Relaxed point defects in MoS2 (P63/mmc)

Each is one defect in a periodic cell, named by the atoms that it adds and removes. Nearby atoms may have rearranged, and its site needn't be the most stable one. Unless it was free, the lattice is the bulk crystal's, which may come from another functional.

F in place of one S atom (FMo38S75, charge +1), relaxed in r2SCAN+rVV10:
114
Lattice="-11.117 -8.2522 0 -12.7051 5.5015 0 -6.3526 0 -12.5133" pbc="T T T"
S -22.235 -3.652 -10.963
S -25.425 -3.643 -10.953
S -12.69 -3.646 -10.963
S -23.819 -0.899 -10.965
S -20.638 -0.91 -10.965
S -17.459 -0.928 -10.953
S -14.28 -0.904 -10.959
S -11.088 -0.888 -10.952
S -19.047 1.839 -10.964
S -15.877 1.844 -10.961
S -22.22 1.851 -10.965
S -12.699 1.852 -10.96
S -20.603 -6.395 -10.944
S -14.321 -6.394 -10.946
S -19.038 -3.692 -10.945
S -15.881 -3.689 -10.945
S -7.906 -0.876 -10.946
S -17.487 4.625 -10.944
F -17.458 -6.406 -10.622
Mo -22.224 -5.484 -9.41
Mo -19.042 -5.494 -9.369
Mo -15.881 -5.492 -9.37
Mo -12.7 -5.482 -9.412
Mo -17.459 -2.767 -9.389
Mo -27.015 -2.719 -9.389
Mo -23.824 -2.729 -9.408
Mo -20.638 -2.744 -9.411
Mo -14.282 -2.739 -9.409
Mo -11.096 -2.73 -9.407
Mo -22.225 0.014 -9.411
Mo -19.049 0.001 -9.408
Mo -15.871 0.007 -9.405
Mo -12.689 0.02 -9.405
Mo -9.492 0.03 -9.389
Mo -6.344 0.022 -9.369
Mo -20.629 2.766 -9.411
Mo -17.464 2.765 -9.41
Mo -14.292 2.769 -9.405
S -9.512 -3.654 -7.853
S -22.234 -3.65 -7.854
S -12.688 -3.648 -7.853
S -23.817 -0.896 -7.852
S -20.641 -0.91 -7.853
S -14.279 -0.904 -7.851
S -19.048 1.839 -7.854
S -15.877 1.845 -7.851
S -12.698 1.854 -7.851
S -17.46 -6.404 -7.821
S -14.286 -6.38 -7.835
S -19.067 -3.668 -7.837
S -15.854 -3.666 -7.836
S -25.412 -3.648 -7.848
S -17.461 -0.914 -7.848
S -11.098 -0.896 -7.848
S -7.912 -0.912 -7.834
S -9.52 1.87 -7.835
S -17.48 4.589 -7.836
S -12.709 -7.339 -4.684
S -20.65 -4.587 -4.681
S -17.474 -4.588 -4.682
S -14.297 -4.587 -4.683
S -11.12 -4.587 -4.684
S -22.237 -1.837 -4.684
S -19.062 -1.837 -4.682
S -15.885 -1.837 -4.683
S -12.707 -1.839 -4.683
S -9.532 -1.838 -4.682
S -6.355 -1.836 -4.682
S -20.648 0.914 -4.684
S -17.473 0.914 -4.684
S -14.296 0.913 -4.684
S -11.12 0.913 -4.683
S -7.944 0.914 -4.681
S -4.767 0.914 -4.681
S -15.884 3.665 -4.683
S -12.708 3.664 -4.684
Mo -15.886 -5.504 -3.128
Mo -12.708 -5.505 -3.13
Mo -9.532 -5.505 -3.131
Mo -23.826 -2.754 -3.131
Mo -20.651 -2.753 -3.126
Mo -17.474 -2.753 -3.128
Mo -14.297 -2.754 -3.129
Mo -11.12 -2.756 -3.127
Mo -7.944 -2.754 -3.128
Mo -19.061 -0.003 -3.129
Mo -15.885 -0.003 -3.13
Mo -12.709 -0.004 -3.129
Mo -9.533 -0.004 -3.127
Mo -6.356 -0.003 -3.127
Mo -3.178 -0.002 -3.127
Mo -17.473 2.748 -3.128
Mo -14.297 2.747 -3.13
Mo -11.121 2.747 -3.128
Mo -7.945 2.748 -3.127
S -12.704 -7.336 -1.573
S -17.473 -4.586 -1.573
S -14.296 -4.587 -1.575
S -11.119 -4.593 -1.572
S -7.944 -4.588 -1.575
S -22.242 -1.834 -1.572
S -19.062 -1.835 -1.574
S -15.884 -1.836 -1.575
S -12.708 -1.838 -1.574
S -9.531 -1.838 -1.573
S -6.355 -1.837 -1.574
S -17.472 0.914 -1.575
S -14.296 0.914 -1.575
S -11.12 0.914 -1.574
S -7.944 0.914 -1.573
S -4.766 0.915 -1.573
S -15.883 3.665 -1.574
S -12.709 3.665 -1.576
S -9.534 3.666 -1.573

F in place of one S atom (FMo38S75, charge -1), relaxed in r2SCAN+rVV10:
114
Lattice="-11.117 -8.2522 0 -12.7051 5.5015 0 -6.3526 0 -12.5133" pbc="T T T"
S -20.569 -6.412 -10.991
S -14.337 -6.411 -10.993
S -25.419 -3.634 -10.973
S -22.216 -3.632 -11.002
S -19.039 -3.627 -10.984
S -15.866 -3.623 -10.984
S -12.691 -3.627 -10.994
S -23.82 -0.884 -10.993
S -20.631 -0.873 -10.986
S -17.454 -0.881 -10.976
S -14.273 -0.874 -10.985
S -11.077 -0.878 -10.966
S -22.212 1.88 -10.978
S -15.869 1.876 -10.971
S -12.679 1.866 -10.985
F -17.447 -5.93 -10.905
S -7.859 -0.836 -10.917
S -19.041 1.88 -10.947
S -17.52 4.666 -10.917
Mo -22.19 -5.465 -9.454
Mo -18.988 -5.468 -9.457
Mo -15.918 -5.464 -9.46
Mo -12.716 -5.467 -9.455
Mo -27.004 -2.725 -9.404
Mo -23.811 -2.723 -9.442
Mo -20.636 -2.711 -9.441
Mo -17.453 -2.719 -9.426
Mo -14.273 -2.71 -9.435
Mo -11.101 -2.722 -9.427
Mo -22.228 0.034 -9.435
Mo -19.044 0.028 -9.418
Mo -15.86 0.032 -9.424
Mo -12.681 0.032 -9.429
Mo -9.489 0.027 -9.399
Mo -20.64 2.777 -9.391
Mo -17.441 2.778 -9.39
Mo -14.269 2.783 -9.425
Mo -6.338 -0.037 -9.238
S -17.453 -6.388 -7.873
S -14.315 -6.354 -7.897
S -19.051 -3.659 -7.889
S -15.86 -3.66 -7.887
S -9.532 -3.655 -7.864
S -25.385 -3.633 -7.873
S -22.216 -3.64 -7.894
S -12.698 -3.646 -7.886
S -23.831 -0.886 -7.896
S -20.642 -0.89 -7.878
S -17.451 -0.89 -7.869
S -14.271 -0.885 -7.874
S -11.104 -0.886 -7.869
S -19.04 1.849 -7.853
S -15.842 1.853 -7.86
S -12.658 1.873 -7.886
S -9.474 1.901 -7.893
S -7.968 -0.931 -7.787
S -17.409 4.573 -7.79
S -12.708 -7.338 -4.689
S -20.649 -4.586 -4.689
S -17.473 -4.588 -4.69
S -14.295 -4.588 -4.689
S -11.12 -4.589 -4.689
S -22.237 -1.837 -4.689
S -19.062 -1.838 -4.69
S -15.883 -1.838 -4.691
S -12.706 -1.841 -4.688
S -9.534 -1.841 -4.687
S -6.353 -1.838 -4.69
S -20.649 0.914 -4.69
S -17.471 0.915 -4.69
S -14.293 0.913 -4.689
S -11.118 0.913 -4.691
S -7.942 0.915 -4.693
S -4.766 0.914 -4.691
S -15.88 3.664 -4.686
S -12.707 3.663 -4.69
Mo -15.884 -5.504 -3.136
Mo -12.706 -5.505 -3.133
Mo -9.533 -5.505 -3.134
Mo -23.825 -2.755 -3.135
Mo -20.65 -2.752 -3.133
Mo -17.473 -2.754 -3.136
Mo -14.296 -2.754 -3.134
Mo -11.119 -2.759 -3.13
Mo -7.943 -2.754 -3.135
Mo -19.06 -0.003 -3.136
Mo -15.883 -0.003 -3.136
Mo -12.706 -0.005 -3.135
Mo -9.531 -0.004 -3.136
Mo -6.354 -0.003 -3.137
Mo -3.177 -0.003 -3.133
Mo -17.469 2.75 -3.135
Mo -14.294 2.747 -3.133
Mo -11.119 2.747 -3.135
Mo -7.944 2.748 -3.136
S -12.702 -7.339 -1.575
S -17.473 -4.587 -1.582
S -14.295 -4.589 -1.581
S -11.119 -4.595 -1.574
S -7.943 -4.588 -1.582
S -22.242 -1.836 -1.575
S -19.06 -1.835 -1.582
S -15.884 -1.837 -1.582
S -12.708 -1.839 -1.58
S -9.529 -1.838 -1.58
S -6.354 -1.835 -1.582
S -17.471 0.915 -1.583
S -14.294 0.913 -1.582
S -11.118 0.913 -1.582
S -7.943 0.914 -1.583
S -4.766 0.914 -1.582
S -15.88 3.667 -1.578
S -12.706 3.664 -1.58
S -9.533 3.666 -1.58

F in place of one S atom (FMo38S75, atomic moments summing to 0.9 μB), relaxed in r2SCAN+rVV10:
114
Lattice="-11.117 -8.2522 0 -12.7051 5.5015 0 -6.3526 0 -12.5133" pbc="T T T"
S -20.554 -6.375 -10.974
S -14.291 -6.375 -10.976
S -25.384 -3.616 -10.969
S -22.19 -3.617 -10.986
S -19.004 -3.625 -10.973
S -15.838 -3.623 -10.972
S -12.658 -3.613 -10.981
S -23.786 -0.868 -10.983
S -20.6 -0.865 -10.979
S -17.421 -0.877 -10.969
S -14.241 -0.866 -10.976
S -11.05 -0.861 -10.966
S -22.183 1.888 -10.974
S -19.009 1.887 -10.957
S -15.837 1.883 -10.969
S -12.653 1.883 -10.977
S -7.851 -0.84 -10.933
S -17.465 4.663 -10.933
F -17.412 -6.079 -10.754
Mo -22.169 -5.45 -9.437
Mo -12.676 -5.452 -9.436
Mo -18.985 -5.444 -9.422
Mo -15.856 -5.442 -9.422
Mo -26.969 -2.693 -9.408
Mo -23.781 -2.702 -9.43
Mo -20.598 -2.7 -9.431
Mo -17.421 -2.711 -9.411
Mo -14.246 -2.7 -9.426
Mo -11.067 -2.703 -9.42
Mo -22.195 0.046 -9.426
Mo -19.011 0.042 -9.417
Mo -15.828 0.045 -9.418
Mo -12.65 0.05 -9.421
Mo -9.459 0.058 -9.406
Mo -20.606 2.791 -9.399
Mo -17.412 2.792 -9.398
Mo -14.242 2.798 -9.419
Mo -6.306 -0.034 -9.282
S -17.422 -6.385 -7.871
S -14.267 -6.343 -7.87
S -25.364 -3.616 -7.867
S -22.189 -3.619 -7.878
S -19.023 -3.634 -7.866
S -15.824 -3.635 -7.862
S -12.66 -3.623 -7.873
S -9.493 -3.635 -7.859
S -23.791 -0.869 -7.877
S -20.607 -0.873 -7.869
S -17.422 -0.873 -7.861
S -14.238 -0.871 -7.866
S -11.065 -0.866 -7.865
S -19.009 1.867 -7.855
S -15.819 1.87 -7.857
S -12.642 1.888 -7.872
S -9.46 1.911 -7.871
S -7.928 -0.911 -7.797
S -17.388 4.592 -7.8
S -12.714 -7.339 -4.686
S -20.656 -4.586 -4.684
S -17.48 -4.588 -4.686
S -14.302 -4.588 -4.686
S -11.126 -4.588 -4.685
S -22.243 -1.837 -4.686
S -19.069 -1.837 -4.685
S -15.891 -1.837 -4.686
S -12.713 -1.839 -4.685
S -9.54 -1.84 -4.684
S -6.361 -1.837 -4.686
S -20.655 0.914 -4.687
S -17.478 0.914 -4.687
S -14.301 0.913 -4.686
S -11.126 0.913 -4.686
S -7.95 0.914 -4.687
S -4.773 0.914 -4.687
S -15.888 3.664 -4.683
S -12.714 3.664 -4.686
Mo -15.892 -5.505 -3.132
Mo -12.714 -5.506 -3.131
Mo -9.539 -5.505 -3.131
Mo -23.831 -2.754 -3.132
Mo -20.658 -2.753 -3.128
Mo -17.48 -2.754 -3.131
Mo -14.303 -2.755 -3.131
Mo -11.127 -2.758 -3.127
Mo -7.95 -2.754 -3.131
Mo -19.067 -0.003 -3.131
Mo -15.891 -0.003 -3.132
Mo -12.714 -0.005 -3.131
Mo -9.538 -0.004 -3.131
Mo -6.362 -0.003 -3.132
Mo -3.184 -0.003 -3.13
Mo -17.478 2.748 -3.131
Mo -14.301 2.747 -3.13
Mo -11.127 2.747 -3.13
Mo -7.952 2.748 -3.131
S -12.71 -7.338 -1.573
S -17.479 -4.587 -1.577
S -14.302 -4.589 -1.577
S -11.125 -4.594 -1.571
S -7.949 -4.587 -1.577
S -22.248 -1.834 -1.571
S -19.067 -1.835 -1.576
S -15.891 -1.837 -1.578
S -12.714 -1.838 -1.576
S -9.537 -1.838 -1.576
S -6.36 -1.836 -1.578
S -17.478 0.915 -1.578
S -14.301 0.913 -1.577
S -11.125 0.913 -1.577
S -7.949 0.914 -1.578
S -4.773 0.915 -1.578
S -15.888 3.666 -1.575
S -12.713 3.665 -1.575
S -9.54 3.666 -1.575

F in place of one S atom (FMo18S35, atomic moments summing to 0.9 μB), relaxed in HSE06:
54
Lattice="9.5288 0 0 4.7644 8.2522 0 0 0 12.5133" pbc="T T T"
S 3.181 1.858 1.566
S 6.415 1.856 1.564
S 4.801 4.628 1.57
S 7.982 4.619 1.567
S 11.146 4.62 1.572
S 6.352 7.394 1.605
S 9.563 7.36 1.587
S 12.772 7.393 1.609
F 9.567 2.156 1.783
Mo 3.199 0.033 3.105
Mo 6.389 0.034 3.106
Mo 4.797 2.775 3.072
Mo 7.991 2.79 3.087
Mo 11.129 2.789 3.087
Mo 3.197 5.52 3.107
Mo 6.396 5.52 3.11
Mo 9.558 5.511 3.113
Mo 4.799 8.178 3.237
S 9.565 1.842 4.613
S 3.198 1.891 4.61
S 6.404 1.89 4.611
S 4.801 4.595 4.619
S 7.967 4.577 4.636
S 11.156 4.58 4.637
S 9.561 7.365 4.635
S 6.433 7.315 4.69
S 12.692 7.319 4.689
S 1.55 0.881 7.861
S 4.726 0.881 7.863
S 7.9 0.881 7.862
S 3.137 3.633 7.863
S 6.313 3.632 7.863
S 9.49 3.634 7.864
S 4.725 6.381 7.862
S 7.904 6.381 7.867
S 11.075 6.382 7.866
Mo 4.728 2.718 9.392
Mo 7.905 2.717 9.392
Mo 11.08 2.717 9.391
Mo 6.316 5.468 9.392
Mo 9.493 5.467 9.398
Mo 12.669 5.469 9.392
Mo 7.904 8.22 9.394
Mo 11.082 8.22 9.394
Mo 14.257 8.219 9.389
S 1.546 0.882 10.922
S 4.726 0.881 10.922
S 7.906 0.881 10.923
S 3.137 3.631 10.92
S 6.314 3.631 10.92
S 9.491 3.626 10.925
S 4.726 6.383 10.919
S 7.9 6.383 10.923
S 11.08 6.383 10.924

F in place of one S atom (FMo18S35, charge -1), relaxed in HSE06:
54
Lattice="9.5288 0 0 4.7644 8.2522 0 0 0 12.5133" pbc="T T T"
S 3.158 1.844 1.549
S 6.405 1.839 1.549
F 9.548 2.339 1.637
S 4.785 4.641 1.566
S 7.96 4.644 1.561
S 11.136 4.657 1.561
S 6.3 7.421 1.631
S 9.545 7.37 1.587
S 12.781 7.422 1.622
Mo 11.087 2.802 3.045
Mo 3.184 0.02 3.109
Mo 6.37 0.019 3.109
Mo 4.779 2.78 3.051
Mo 7.996 2.793 3.051
Mo 6.377 5.522 3.117
Mo 9.542 5.525 3.107
Mo 12.71 5.523 3.111
Mo 4.777 8.179 3.297
S 3.171 1.898 4.58
S 6.392 1.896 4.582
S 9.551 1.857 4.597
S 4.785 4.582 4.612
S 7.956 4.567 4.621
S 11.13 4.571 4.624
S 9.543 7.366 4.643
S 6.433 7.31 4.698
S 12.658 7.309 4.7
S 1.572 0.901 7.863
S 4.747 0.9 7.865
S 7.923 0.901 7.863
S 3.158 3.651 7.866
S 6.335 3.651 7.866
S 9.511 3.653 7.868
S 4.747 6.399 7.863
S 7.926 6.399 7.871
S 11.096 6.4 7.87
Mo 4.75 2.736 9.396
Mo 7.927 2.736 9.396
Mo 11.101 2.736 9.396
Mo 6.338 5.487 9.396
Mo 9.515 5.485 9.403
Mo 12.691 5.487 9.396
Mo 7.926 8.239 9.397
Mo 11.104 8.239 9.397
Mo 14.279 8.237 9.392
S 1.566 0.899 10.927
S 4.747 0.9 10.926
S 7.93 0.899 10.929
S 3.158 3.649 10.926
S 6.336 3.649 10.926
S 9.512 3.645 10.93
S 4.747 6.402 10.924
S 7.921 6.403 10.929
S 11.103 6.404 10.929

One interstitial H atom (HMo18S36, charge +1), loosely relaxed in r2SCAN+rVV10:
55
Lattice="9.5288 0 0 4.7644 8.2522 0 0 0 12.5119" pbc="T T T"
H 9.563 2.12 0.311
S 3.226 1.915 1.572
S 6.38 1.914 1.572
S 4.804 4.664 1.571
S 7.975 4.68 1.568
S 11.16 4.677 1.572
S 6.405 7.402 1.559
S 9.566 7.413 1.579
S 12.731 7.403 1.564
S 9.566 1.941 1.666
Mo 0.037 0.034 3.108
Mo 3.207 0.079 3.127
Mo 6.392 0.078 3.128
Mo 4.801 2.822 3.126
Mo 1.661 2.854 3.131
Mo 7.937 2.856 3.13
Mo 6.393 5.582 3.123
Mo 9.565 5.574 3.132
Mo 12.738 5.582 3.122
S 9.567 1.909 4.643
S 3.222 1.913 4.687
S 6.385 1.912 4.688
S 4.805 4.666 4.676
S 7.971 4.673 4.69
S 11.164 4.671 4.689
S 6.387 7.41 4.68
S 9.566 7.415 4.68
S 12.749 7.412 4.68
S 1.573 0.851 7.84
S 4.745 0.853 7.844
S 7.918 0.851 7.84
S 3.158 3.606 7.841
S 6.331 3.606 7.841
S 9.51 3.607 7.846
S 4.745 6.354 7.841
S 7.927 6.354 7.847
S 11.092 6.354 7.847
Mo 1.576 2.687 9.391
Mo 4.748 2.691 9.395
Mo 7.92 2.687 9.39
Mo 3.158 5.441 9.395
Mo 6.338 5.441 9.395
Mo 9.514 5.441 9.406
Mo 4.748 8.19 9.389
Mo 7.928 8.19 9.398
Mo 11.099 8.19 9.398
S 1.568 0.849 10.943
S 4.746 0.855 10.949
S 7.923 0.851 10.942
S 3.158 3.603 10.945
S 6.332 3.603 10.945
S 9.51 3.583 10.947
S 4.745 6.355 10.944
S 7.919 6.354 10.952
S 11.1 6.355 10.952

One interstitial H atom (HMo18S36, charge -1), loosely relaxed in r2SCAN+rVV10:
55
Lattice="9.5288 0 0 4.7644 8.2522 0 0 0 12.5119" pbc="T T T"
H 1.056 1.199 0.511
S 9.662 1.777 1.429
S 3.229 1.855 1.601
S 6.416 1.878 1.629
S 4.801 4.604 1.61
S 7.957 4.57 1.637
S 11.129 4.616 1.59
S 6.389 7.35 1.592
S 9.554 7.359 1.605
S 12.711 7.356 1.594
Mo 0.028 0.034 3.118
Mo 1.598 2.751 3.113
Mo 3.194 5.514 3.142
Mo 3.199 0.023 3.152
Mo 6.363 0.031 3.159
Mo 4.791 2.772 3.169
Mo 6.372 5.529 3.176
Mo 9.532 5.522 3.158
Mo 7.929 2.798 3.275
S 3.178 1.863 4.699
S 9.563 1.853 4.696
S 4.775 4.617 4.713
S 7.951 4.648 4.749
S 11.134 4.6 4.688
S 6.361 7.379 4.699
S 9.549 7.36 4.708
S 12.725 7.356 4.688
S 6.344 1.84 4.752
S 1.584 0.88 7.793
S 4.764 0.882 7.809
S 7.936 0.885 7.806
S 3.172 3.635 7.808
S 6.345 3.634 7.811
S 9.523 3.633 7.806
S 4.758 6.383 7.808
S 7.934 6.382 7.806
S 11.113 6.387 7.809
Mo 7.938 8.22 9.35
Mo 1.586 2.711 9.351
Mo 4.762 2.717 9.364
Mo 7.938 2.72 9.361
Mo 3.171 5.472 9.363
Mo 6.351 5.47 9.361
Mo 9.528 5.472 9.36
Mo 4.765 8.222 9.353
Mo 11.119 8.221 9.363
S 1.591 0.876 10.891
S 4.762 0.882 10.918
S 7.937 0.885 10.92
S 3.168 3.631 10.914
S 6.347 3.632 10.917
S 9.526 3.632 10.913
S 4.759 6.385 10.914
S 7.937 6.385 10.911
S 11.111 6.384 10.915

One interstitial H atom (HMo18S36, charge +1), loosely relaxed in HSE06:
55
Lattice="9.5288 0 0 4.7644 8.2522 0 0 0 12.5119" pbc="T T T"
H 9.567 2.092 0.348
S 3.234 1.918 1.597
S 6.384 1.917 1.597
S 4.809 4.667 1.597
S 7.979 4.686 1.593
S 11.166 4.683 1.597
S 6.411 7.404 1.584
S 9.572 7.417 1.605
S 12.736 7.405 1.589
S 9.57 1.944 1.689
Mo 0.042 0.035 3.107
Mo 3.21 0.082 3.129
Mo 6.398 0.082 3.13
Mo 4.806 2.826 3.128
Mo 1.668 2.858 3.128
Mo 7.94 2.862 3.129
Mo 6.397 5.586 3.125
Mo 9.568 5.577 3.134
Mo 12.743 5.585 3.125
S 9.573 1.914 4.615
S 3.228 1.918 4.665
S 6.39 1.917 4.666
S 4.811 4.67 4.655
S 7.976 4.678 4.669
S 11.17 4.676 4.667
S 6.392 7.413 4.658
S 9.572 7.419 4.657
S 12.755 7.415 4.658
S 1.567 0.848 7.862
S 4.739 0.849 7.866
S 7.912 0.848 7.862
S 3.152 3.603 7.862
S 6.326 3.603 7.861
S 9.504 3.603 7.868
S 4.739 6.351 7.862
S 7.922 6.351 7.869
S 11.086 6.351 7.869
Mo 1.571 2.684 9.388
Mo 4.743 2.688 9.391
Mo 7.916 2.685 9.388
Mo 3.155 5.439 9.392
Mo 6.332 5.438 9.392
Mo 9.508 5.438 9.403
Mo 4.744 8.187 9.387
Mo 7.922 8.188 9.396
Mo 11.094 8.188 9.396
S 1.562 0.848 10.918
S 7.919 0.849 10.917
S 4.74 0.852 10.922
S 3.152 3.601 10.918
S 6.327 3.601 10.918
S 9.504 3.581 10.921
S 4.74 6.352 10.918
S 7.914 6.351 10.925
S 11.095 6.352 10.925

One interstitial H atom (HMo18S36, atomic moments summing to 0.8 μB), loosely relaxed in HSE06:
55
Lattice="9.5288 0 0 4.7644 8.2522 0 0 0 12.5119" pbc="T T T"
H 9.568 2.879 0.495
S 9.578 1.961 1.516
S 3.239 1.846 1.615
S 6.398 1.845 1.615
S 4.821 4.614 1.631
S 7.99 4.624 1.621
S 11.18 4.624 1.626
S 9.585 7.35 1.622
S 6.4 7.353 1.643
S 12.773 7.358 1.647
Mo 3.232 0.014 3.149
Mo 6.398 0.015 3.15
Mo 1.644 2.778 3.129
Mo 4.816 2.766 3.144
Mo 7.984 2.78 3.129
Mo 3.226 5.515 3.165
Mo 6.409 5.512 3.167
Mo 9.58 5.517 3.156
Mo 4.822 8.21 3.231
S 3.228 1.854 4.667
S 6.41 1.854 4.668
S 9.584 1.852 4.651
S 4.821 4.593 4.686
S 8.002 4.591 4.684
S 11.167 4.591 4.683
S 6.437 7.332 4.714
S 12.733 7.337 4.712
S 9.584 7.353 4.683
S 1.554 0.882 7.833
S 4.73 0.883 7.837
S 7.906 0.882 7.834
S 3.145 3.634 7.834
S 6.317 3.634 7.835
S 9.494 3.635 7.835
S 4.73 6.385 7.836
S 7.906 6.387 7.835
S 11.084 6.387 7.836
Mo 4.734 2.72 9.365
Mo 7.907 2.718 9.361
Mo 11.091 2.719 9.36
Mo 6.323 5.471 9.364
Mo 9.498 5.478 9.362
Mo 12.675 5.471 9.364
Mo 7.909 8.222 9.365
Mo 11.087 8.222 9.366
Mo 14.263 8.222 9.363
S 1.554 0.882 10.893
S 4.73 0.882 10.894
S 7.907 0.881 10.894
S 3.143 3.633 10.893
S 6.319 3.633 10.893
S 9.496 3.637 10.874
S 4.731 6.384 10.893
S 7.906 6.386 10.893
S 11.084 6.386 10.894

One interstitial H atom (HMo18S36, charge -1), loosely relaxed in HSE06:
55
Lattice="9.5288 0 0 4.7644 8.2522 0 0 0 12.5119" pbc="T T T"
H 1.091 1.189 0.576
S 9.673 1.773 1.432
S 3.234 1.858 1.622
S 4.804 4.608 1.633
S 11.127 4.623 1.612
S 6.394 7.353 1.615
S 9.553 7.366 1.625
S 12.709 7.362 1.615
S 6.422 1.887 1.656
S 7.958 4.571 1.664
Mo 0.029 0.036 3.113
Mo 1.6 2.753 3.104
Mo 3.194 5.518 3.137
Mo 3.201 0.027 3.151
Mo 6.36 0.034 3.155
Mo 4.789 2.777 3.168
Mo 6.372 5.536 3.173
Mo 9.533 5.534 3.155
Mo 7.923 2.811 3.294
S 6.336 1.84 4.729
S 3.176 1.868 4.672
S 9.565 1.858 4.668
S 4.776 4.624 4.685
S 11.134 4.603 4.655
S 7.954 4.666 4.729
S 6.362 7.387 4.673
S 9.55 7.366 4.685
S 12.726 7.362 4.656
S 1.582 0.876 7.821
S 4.762 0.879 7.831
S 7.933 0.88 7.83
S 3.17 3.63 7.831
S 6.343 3.629 7.833
S 9.519 3.628 7.829
S 4.755 6.378 7.83
S 7.932 6.377 7.829
S 11.11 6.381 7.833
Mo 1.585 2.71 9.352
Mo 4.761 2.714 9.363
Mo 7.936 2.715 9.362
Mo 3.171 5.467 9.362
Mo 6.348 5.465 9.361
Mo 9.525 5.465 9.36
Mo 4.763 8.217 9.355
Mo 7.939 8.215 9.352
Mo 11.116 8.217 9.363
S 1.589 0.871 10.868
S 4.759 0.877 10.893
S 7.935 0.879 10.895
S 3.166 3.626 10.89
S 6.345 3.628 10.892
S 9.523 3.626 10.89
S 4.756 6.38 10.89
S 7.934 6.379 10.888
S 11.108 6.378 10.891
